Relaxed structures: R-3m Ca2Pt3O8(0001) on R-3m RbNdO2(0001)

2 cells of Ca2Pt3O8(0001) on 6 of RbNdO2(0001), with [1-210] along [1-100]; the film is strained by +1.1% and +1.1% in the plane and −1.2% along its normal. The learned potential PET-MAD placed the film on the substrate, for up to three pairs of terminations. DFT then relaxed up to 6 Å on each side of the interface, with the rest of the substrate held and the rest of the film rigid, and the same atoms of each slab alone.

The interface (20 Ca, 18 Nd, 116 O, 30 Pt and 18 Rb atoms), relaxed in r2SCAN+rVV10:
202
Lattice="-5.4508 -3.147 0 5.4508 -9.4411 0 0 0 60.48" pbc="T T F"
Rb 1.612 -9.559 7.811
Rb -0.205 -6.412 7.811
Rb -2.022 -3.265 7.811
O 3.517 -10.555 9.605
O 1.7 -7.408 9.605
O -0.117 -4.261 9.605
O 0.05 -10.459 9.799
O -1.767 -7.312 9.799
O -3.584 -4.165 9.799
Nd 3.626 -8.392 10.752
Nd 1.809 -5.245 10.752
Nd -0.008 -2.098 10.752
Nd 1.798 -11.546 11.013
Nd -0.019 -8.399 11.013
Nd -1.836 -5.252 11.013
O 3.564 -6.333 12.096
O 1.747 -3.186 12.096
O -0.07 -0.039 12.096
O 1.855 -9.416 12.19
O 0.038 -6.269 12.19
O -1.779 -3.122 12.19
Rb 0 -10.49 14.162
Rb -1.817 -7.343 14.162
Rb 1.817 -7.343 14.162
Rb -3.634 -4.196 14.162
Rb 0 -4.196 14.162
Rb -1.817 -1.049 14.162
O 0 -8.392 16.227
O 3.634 -8.392 16.227
O -1.817 -5.245 16.227
O 1.817 -5.245 16.227
O -3.634 -2.098 16.227
O 0 -2.098 16.227
Nd 1.817 -9.441 17.421
Nd 0 -6.294 17.421
Nd 3.634 -6.294 17.421
Nd -1.817 -3.147 17.421
Nd 1.817 -3.147 17.421
Nd 0 0 17.421
O 0 -10.49 18.615
O -1.817 -7.343 18.615
O 1.817 -7.343 18.615
O -3.634 -4.196 18.615
O 0 -4.196 18.615
O -1.817 -1.049 18.615
Rb 0 -8.392 20.681
Rb 3.634 -8.392 20.681
Rb -1.817 -5.245 20.681
Rb 1.817 -5.245 20.681
Rb -3.634 -2.098 20.681
Rb 0 -2.098 20.681
O -1.798 -9.418 22.734
O 1.808 -9.447 22.69
O -3.626 -6.282 22.73
O -0.022 -6.29 22.711
O -1.842 -3.156 22.696
O -5.435 -3.149 22.716
Nd 3.615 -10.482 23.903
Nd 1.843 -7.345 23.948
Nd 0.003 -4.197 23.902
Nd 0.014 -10.453 23.97
Nd -1.835 -7.34 24.031
Nd -3.656 -4.215 23.962
O 3.671 -8.413 25.006
O 0.023 -8.347 25.042
O 1.756 -5.264 25.026
O -1.771 -5.196 25.117
O -3.618 -2.144 25.112
O -0.068 -2.069 25.094
Rb -1.76 -3.169 26.983
Rb -0.154 -12.246 27.113
Rb 0.176 -6.426 27.099
O -1.552 -6.162 29.645
O 0.751 -4.831 29.647
O -4.697 -4.354 29.648
O 0.756 -11.123 29.657
O 3.888 -9.315 29.659
O 0.762 -7.509 29.67
O -1.835 -9.309 29.807
O -1.833 -3.019 29.817
Ca 1.8 -9.316 30.176
Ca -3.644 -6.171 30.152
Pt -0.917 -10.9 30.743
Pt -0.916 -7.72 30.741
Pt 1.781 -6.163 30.742
Pt -0.911 -4.614 30.744
Pt -3.674 -3.02 30.747
Pt -0.913 -1.426 30.747
O -0.018 -12.459 31.716
O -0.015 -6.166 31.713
O 2.767 -10.987 31.822
O -0.137 -9.311 31.818
O -2.687 -7.83 31.811
O 2.767 -7.634 31.819
O -2.684 -4.495 31.816
O -0.13 -3.02 31.817
Ca 1.797 -9.309 33.206
Ca -3.654 -6.161 33.2
Ca -1.843 -9.305 33.646
Ca -1.841 -3.014 33.646
O 2.587 -10.708 34.828
O 0.186 -9.293 34.813
O 2.582 -7.904 34.821
O -2.864 -7.561 34.828
O -2.869 -4.757 34.821
O 0.186 -2.999 34.813
O -0.035 -12.446 34.952
O -0.035 -6.152 34.952
Pt 0.87 -10.871 35.901
Pt 3.598 -9.301 35.901
Pt 0.873 -7.725 35.901
Pt -1.853 -6.154 35.901
Pt -4.577 -4.578 35.901
Pt 0.87 -4.577 35.901
O 1.779 -9.299 36.849
O -3.672 -6.152 36.849
O -0.848 -11.039 36.974
O -0.834 -7.551 36.982
O 1.558 -6.152 36.988
O -0.848 -4.745 36.974
O -3.893 -3.005 36.988
O -0.834 -1.257 36.982
Ca -1.855 -9.298 38.075
Ca -1.855 -3.004 38.075
Ca -0.037 -12.447 38.769
Ca -0.037 -6.153 38.769
O -1.047 -10.708 39.87
O -1.052 -7.904 39.863
O 2.002 -6.146 39.856
O -1.047 -4.414 39.87
O -3.448 -2.999 39.856
O -1.052 -1.61 39.863
O 1.783 -9.299 39.995
O -3.668 -6.152 39.995
Pt 2.69 -10.872 40.943
Pt -0.036 -9.301 40.944
Pt -2.76 -7.725 40.943
Pt 2.687 -7.724 40.944
Pt -2.764 -4.577 40.944
Pt -0.036 -3.007 40.944
O -1.855 -9.299 41.891
O -1.855 -3.005 41.891
O 0.983 -10.698 42.024
O 3.375 -9.299 42.031
O 0.969 -7.892 42.017
O -2.076 -6.152 42.031
O -4.482 -4.745 42.017
O 0.983 -4.404 42.024
Ca -0.038 -12.445 43.118
Ca -0.038 -6.151 43.118
Ca 1.78 -9.3 43.812
Ca -3.671 -6.153 43.812
O 0.765 -11.051 44.906
O 3.819 -9.293 44.899
O 0.77 -7.561 44.913
O -1.631 -6.146 44.899
O 0.765 -4.757 44.906
O -4.681 -4.414 44.913
O -1.851 -9.299 45.037
O -1.851 -3.005 45.037
Pt -0.944 -10.872 45.986
Pt -0.947 -7.724 45.986
Pt 1.781 -6.154 45.986
Pt -0.944 -4.578 45.986
Pt -3.67 -3.007 45.986
Pt -0.947 -1.43 45.986
O -0.038 -12.446 46.934
O -0.038 -6.152 46.934
O -0.259 -9.299 47.074
O -2.665 -7.892 47.059
O 2.8 -7.551 47.067
O -2.651 -4.404 47.067
O -0.259 -3.005 47.074
O -2.665 -1.598 47.059
Ca 1.767 -9.292 48.185
Ca -3.683 -6.145 48.185
Ca -1.871 -9.289 48.805
Ca -1.871 -2.995 48.805
O 2.577 -10.707 49.977
O 0.124 -9.287 49.977
O 2.577 -7.868 49.978
O -2.874 -7.56 49.977
O -2.873 -4.721 49.978
O 0.124 -2.992 49.977
O -0.057 -12.434 50.059
O -0.057 -6.14 50.059
Pt 0.846 -10.869 51.035
Pt 3.586 -9.287 51.034
Pt 0.845 -7.705 51.036
Pt -1.865 -6.14 51.034
Pt -4.606 -4.558 51.036
Pt 0.846 -4.575 51.035
O 1.758 -9.287 52.008
O -3.692 -6.14 52.008
O -0.849 -11.064 52.084
O -0.851 -7.513 52.083
O 1.516 -6.14 52.091
O -0.849 -4.77 52.084
O -3.935 -2.993 52.091
O -0.851 -1.219 52.083
Ca -1.879 -9.289 52.63
Ca -1.879 -2.995 52.63

The strained slab of R-3m Ca2Pt3O8(0001) alone (20 Ca, 80 O and 30 Pt atoms), relaxed in r2SCAN+rVV10:
130
Lattice="-5.4508 -3.147 0 5.4508 -9.4411 0 0 0 38.4" pbc="T T F"
Ca -3.646 -6.18 7.352
O 0.759 -11.148 8.072
O 3.903 -9.332 8.071
O 0.694 -7.403 8.074
O -1.86 -9.275 8.246
O -1.716 -6.12 8.251
O 0.787 -4.674 8.252
O -4.613 -4.507 8.25
O -1.836 -3.022 8.29
Ca 1.766 -9.262 8.42
Pt -0.919 -10.905 9.135
Pt -0.943 -7.696 9.205
Pt 1.765 -6.132 9.205
Pt -3.673 -3.02 9.199
Pt -0.92 -1.43 9.199
Pt -0.944 -4.569 9.267
O -0.032 -12.441 10.126
O 2.721 -10.916 10.182
O -0.11 -9.307 10.19
O 2.743 -7.659 10.19
O -0.029 -6.151 10.186
O -2.628 -7.942 10.341
O -2.661 -4.382 10.34
O -0.248 -2.987 10.34
Ca -3.657 -6.167 11.394
Ca 1.786 -9.298 11.543
Ca -1.836 -9.324 12.028
Ca -1.854 -2.998 12.068
O 2.583 -10.709 13.211
O 0.182 -9.294 13.197
O 2.578 -7.905 13.204
O -2.868 -7.562 13.211
O -2.873 -4.758 13.204
O 0.182 -3 13.197
O -0.039 -12.447 13.335
O -0.039 -6.153 13.335
Pt 0.866 -10.872 14.284
Pt 3.594 -9.302 14.284
Pt 0.869 -7.726 14.284
Pt -1.857 -6.155 14.284
Pt -4.582 -4.579 14.284
Pt 0.866 -4.578 14.284
O 1.775 -9.3 15.232
O -3.676 -6.153 15.232
O -0.852 -11.04 15.357
O -0.838 -7.552 15.365
O 1.554 -6.153 15.372
O -0.852 -4.745 15.357
O -3.897 -3.006 15.372
O -0.838 -1.258 15.365
Ca -1.859 -9.298 16.459
Ca -1.859 -3.004 16.459
Ca -0.041 -12.448 17.152
Ca -0.041 -6.154 17.152
O -1.056 -7.905 18.247
O 1.998 -6.147 18.239
O -3.452 -3 18.239
O -1.056 -1.611 18.247
O -1.051 -10.709 18.254
O -1.051 -4.415 18.254
O 1.778 -9.3 18.378
O -3.672 -6.153 18.378
Pt 2.686 -10.873 19.327
Pt -0.04 -9.302 19.327
Pt -2.765 -7.726 19.327
Pt 2.682 -7.725 19.327
Pt -2.768 -4.578 19.327
Pt -0.04 -3.008 19.327
O -1.859 -9.3 20.275
O -1.859 -3.006 20.275
O 0.979 -10.699 20.408
O 3.371 -9.3 20.414
O 0.965 -7.893 20.4
O -2.08 -6.153 20.414
O -4.486 -4.745 20.4
O 0.979 -4.405 20.408
Ca -0.042 -12.445 21.501
Ca -0.042 -6.151 21.501
Ca 1.776 -9.301 22.195
Ca -3.675 -6.154 22.195
O 0.761 -11.052 23.29
O 3.815 -9.294 23.282
O 0.766 -7.562 23.296
O -1.636 -6.147 23.282
O 0.761 -4.758 23.29
O -4.685 -4.415 23.296
O -1.855 -9.3 23.421
O -1.855 -3.006 23.421
Pt -0.948 -10.873 24.369
Pt -0.951 -7.725 24.37
Pt 1.777 -6.155 24.37
Pt -0.948 -4.579 24.369
Pt -3.674 -3.008 24.37
Pt -0.951 -1.431 24.37
O -0.042 -12.447 25.317
O -0.042 -6.153 25.317
O -2.669 -7.893 25.443
O -2.669 -1.599 25.443
O -0.263 -9.3 25.457
O 2.796 -7.552 25.45
O -2.655 -4.405 25.45
O -0.263 -3.005 25.457
Ca 1.763 -9.293 26.568
Ca -3.687 -6.146 26.568
Ca -1.875 -9.29 27.189
Ca -1.875 -2.996 27.189
O -0.061 -12.435 28.442
O 2.573 -10.707 28.361
O 0.12 -9.287 28.36
O 2.573 -7.869 28.361
O -2.878 -7.56 28.361
O -0.062 -6.141 28.442
O -2.878 -4.722 28.361
O 0.12 -2.993 28.36
Pt 0.842 -10.869 29.419
Pt 3.581 -9.288 29.418
Pt 0.841 -7.706 29.419
Pt -1.869 -6.141 29.418
Pt -4.61 -4.559 29.419
Pt 0.842 -4.575 29.419
O 1.754 -9.288 30.391
O -3.697 -6.141 30.391
O -0.853 -11.064 30.468
O -0.855 -7.514 30.466
O 1.512 -6.141 30.474
O -0.853 -4.77 30.468
O -3.939 -2.994 30.474
O -0.855 -1.22 30.466
Ca -1.883 -9.29 31.014
Ca -1.883 -2.995 31.014
